Relaxed structures from a DFT study of CH3C adsorbed on Si-terminated Mo5Si3(110)

They can include metastable forms and reference structures, such as a clean host or a free molecule. Learned potentials proposed many of the starting structures, and made any amorphous part.

A slab (C2H3Mo30Si24), relaxed in rev-vdW-DF2 with the first 21 atoms held:
59
Lattice="10.0396 0 0 -0.743 10.012 0 0 0 22.5" pbc="T T F"
Si 9.141 0.834 6
Si 7.344 2.503 6
Si 5.547 4.172 6
Si 3.75 5.84 6
Si 1.953 7.509 6
Si 0.156 9.178 6
Mo 6.842 0.161 7.01
Mo 1.4 1.508 7.01
Mo 3.248 3.498 7.01
Mo 7.846 4.845 7.01
Mo -0.346 6.835 7.01
Mo 4.251 8.183 7.01
Si 4.121 0.834 7.129
Si 0.527 4.172 7.129
Si 6.973 7.509 7.129
Mo 8.93 2.409 8.058
Mo 5.758 2.597 8.058
Mo 5.335 5.746 8.058
Mo 2.164 5.935 8.058
Mo 1.741 9.083 8.058
Mo 8.61 9.272 8.058
Mo 4.997 0.021 9.433
Si 0.796 0.829 9.401
Si 7.467 0.833 9.376
Mo 3.231 1.661 9.437
Si 3.88 4.151 9.4
Si 7.216 4.181 9.382
Mo -0.367 5.002 9.422
Mo 7.848 6.696 9.428
Si 0.27 7.512 9.382
Si 3.627 7.51 9.376
Mo 6.085 8.333 9.431
Mo 1.395 3.365 9.492
Mo 8.948 2.432 10.711
Mo 5.754 2.595 10.721
Mo 5.335 5.762 10.718
Mo 2.143 5.915 10.712
Mo 1.744 9.088 10.721
Mo 8.594 9.271 10.718
Mo 6.808 0.157 11.732
Mo 7.844 4.857 11.745
Mo -0.358 6.835 11.745
Mo 4.253 8.217 11.732
Si 4.097 0.858 11.801
Si 6.967 7.514 11.834
Mo 1.339 1.528 11.854
Mo 3.224 3.559 11.852
Si 0.478 4.217 11.911
Si 9.083 0.826 12.748
Si 7.349 2.509 12.737
Si 3.754 5.899 12.749
Si 1.947 7.503 12.738
Si 5.551 4.182 12.769
Si 0.146 9.172 12.769
C 1.63 3.148 13.14
C 1.425 3.343 14.62
H 0.403 3.066 14.931
H 1.609 4.389 14.923
H 2.129 2.706 15.18

A slab (C2H3Mo30Si24), relaxed in rev-vdW-DF2 with the first 21 atoms held:
59
Lattice="10.0396 0 0 -0.743 10.012 0 0 0 22.5" pbc="T T F"
Si 9.141 0.834 6
Si 7.344 2.503 6
Si 5.547 4.172 6
Si 3.75 5.84 6
Si 1.953 7.509 6
Si 0.156 9.178 6
Mo 6.842 0.161 7.01
Mo 1.4 1.508 7.01
Mo 3.248 3.498 7.01
Mo 7.846 4.845 7.01
Mo -0.346 6.835 7.01
Mo 4.251 8.183 7.01
Si 4.121 0.834 7.129
Si 0.527 4.172 7.129
Si 6.973 7.509 7.129
Mo 8.93 2.409 8.058
Mo 5.758 2.597 8.058
Mo 5.335 5.746 8.058
Mo 2.164 5.935 8.058
Mo 1.741 9.083 8.058
Mo 8.61 9.272 8.058
Mo 5.006 0.019 9.411
Si 0.774 0.825 9.387
Si 7.471 0.837 9.383
Mo 3.237 1.65 9.431
Mo 1.399 3.347 9.431
Si 3.863 4.19 9.392
Si 7.211 4.17 9.387
Mo -0.36 4.981 9.431
Mo 7.852 6.688 9.431
Si 0.299 7.5 9.392
Si 3.624 7.507 9.386
Mo 6.094 8.331 9.411
Mo 8.941 2.421 10.746
Mo 5.728 2.576 10.739
Mo 8.59 9.24 10.739
Mo 5.363 5.761 10.762
Mo 2.152 5.922 10.763
Mo 1.754 9.112 10.762
Mo 6.809 0.125 11.732
Mo 1.408 1.521 11.745
Mo 3.21 3.415 11.733
Mo 7.858 4.854 11.745
Mo -0.426 6.791 11.733
Si 4.129 0.805 11.84
Si 0.528 4.173 11.84
Si 6.943 7.514 11.84
Mo 4.277 8.21 11.755
Si 9.127 0.824 12.76
Si 7.334 2.488 12.76
Si 5.529 4.147 12.767
Si 3.727 5.756 12.765
Si 1.87 7.48 12.765
Si 0.132 9.158 12.767
C 3.445 7.314 13.726
C 3.9 7.804 15.074
H 4.986 7.668 15.196
H 3.685 8.878 15.196
H 3.397 7.263 15.893

A slab (C2H3Mo30Si24), relaxed in rev-vdW-DF2 with the first 21 atoms held:
59
Lattice="10.0396 0 0 -0.743 10.012 0 0 0 22.5" pbc="T T F"
Si 9.141 0.834 6
Si 7.344 2.503 6
Si 5.547 4.172 6
Si 3.75 5.84 6
Si 1.953 7.509 6
Si 0.156 9.178 6
Mo 6.842 0.161 7.01
Mo 1.4 1.508 7.01
Mo 3.248 3.498 7.01
Mo 7.846 4.845 7.01
Mo -0.346 6.835 7.01
Mo 4.251 8.183 7.01
Si 4.121 0.834 7.129
Si 0.527 4.172 7.129
Si 6.973 7.509 7.129
Mo 8.93 2.409 8.058
Mo 5.758 2.597 8.058
Mo 5.335 5.746 8.058
Mo 2.164 5.935 8.058
Mo 1.741 9.083 8.058
Mo 8.61 9.272 8.058
Mo 5 0.013 9.431
Si 0.773 0.832 9.386
Si 7.487 0.825 9.392
Mo 3.243 1.656 9.411
Mo 1.412 3.356 9.411
Si 3.877 4.175 9.383
Si 7.219 4.162 9.387
Mo -0.357 4.987 9.43
Mo 7.845 6.684 9.431
Si 0.269 7.527 9.392
Si 3.617 7.507 9.387
Mo 6.085 8.318 9.431
Mo 5.739 2.566 10.739
Mo 5.347 5.758 10.747
Mo 2.134 5.913 10.739
Mo 8.943 2.437 10.761
Mo 1.769 9.099 10.762
Mo 8.597 9.259 10.763
Mo 6.762 0.116 11.733
Mo 3.215 3.462 11.732
Mo 7.854 4.858 11.745
Mo -0.385 6.753 11.733
Mo 4.263 8.191 11.745
Si 4.092 0.84 11.84
Mo 1.425 1.535 11.756
Si 0.534 4.143 11.84
Si 6.974 7.51 11.84
Si 9.058 0.805 12.765
Si 7.321 2.483 12.766
Si 5.533 4.161 12.76
Si 3.74 5.825 12.76
Si 1.935 7.484 12.767
Si 0.133 9.092 12.765
C 0.594 0.639 13.727
C 1.047 1.125 15.075
H 2.133 0.986 15.2
H 0.837 2.2 15.197
H 0.541 0.587 15.893
